Relaxed crystal structures

ScHf3N4 (Pm-3m), relaxed in r2SCAN+rVV10:
{"group": "Pm-3m", "cell": {"a": 4.503}, "sites": [["Sc", "1a", 0, 0, 0], ["Hf", "3c", 0, 0.5, 0.5], ["N", "1b", 0.5, 0.5, 0.5], ["N", "3d", 0.5, 0, 0]]}

YHf3N4 (Pm-3m), relaxed in r2SCAN+rVV10:
{"group": "Pm-3m", "cell": {"a": 4.595}, "sites": [["Y", "1a", 0, 0, 0], ["Hf", "3c", 0, 0.5, 0.5], ["N", "1b", 0.5, 0.5, 0.5], ["N", "3d", 0.5, 0, 0]]}

ScTi3N4 (Pm-3m), relaxed in r2SCAN+rVV10:
{"group": "Pm-3m", "cell": {"a": 4.285}, "sites": [["Sc", "1a", 0, 0, 0], ["Ti", "3c", 0, 0.5, 0.5], ["N", "1b", 0.5, 0.5, 0.5], ["N", "3d", 0.5, 0, 0]]}

YZr3N4 (Pm-3m), relaxed in r2SCAN+rVV10:
{"group": "Pm-3m", "cell": {"a": 4.643}, "sites": [["Y", "1a", 0, 0, 0], ["Zr", "3c", 0, 0.5, 0.5], ["N", "1b", 0.5, 0.5, 0.5], ["N", "3d", 0.5, 0, 0]]}

ScZr3N4 (Pm-3m), relaxed in r2SCAN+rVV10:
{"group": "Pm-3m", "cell": {"a": 4.554}, "sites": [["Sc", "1a", 0, 0, 0], ["Zr", "3c", 0, 0.5, 0.5], ["N", "1b", 0.5, 0.5, 0.5], ["N", "3d", 0.5, 0, 0]]}

YTi3N4 (Pm-3m), relaxed in r2SCAN+rVV10:
{"group": "Pm-3m", "cell": {"a": 4.412}, "sites": [["Y", "1a", 0, 0, 0], ["Ti", "3c", 0, 0.5, 0.5], ["N", "1b", 0.5, 0.5, 0.5], ["N", "3d", 0.5, 0, 0]]}

ScHf3N4 (Pm-3m), relaxed in PBEsol:
{"group": "Pm-3m", "cell": {"a": 4.488}, "sites": [["Sc", "1a", 0, 0, 0], ["Hf", "3c", 0, 0.5, 0.5], ["N", "1b", 0.5, 0.5, 0.5], ["N", "3d", 0.5, 0, 0]]}
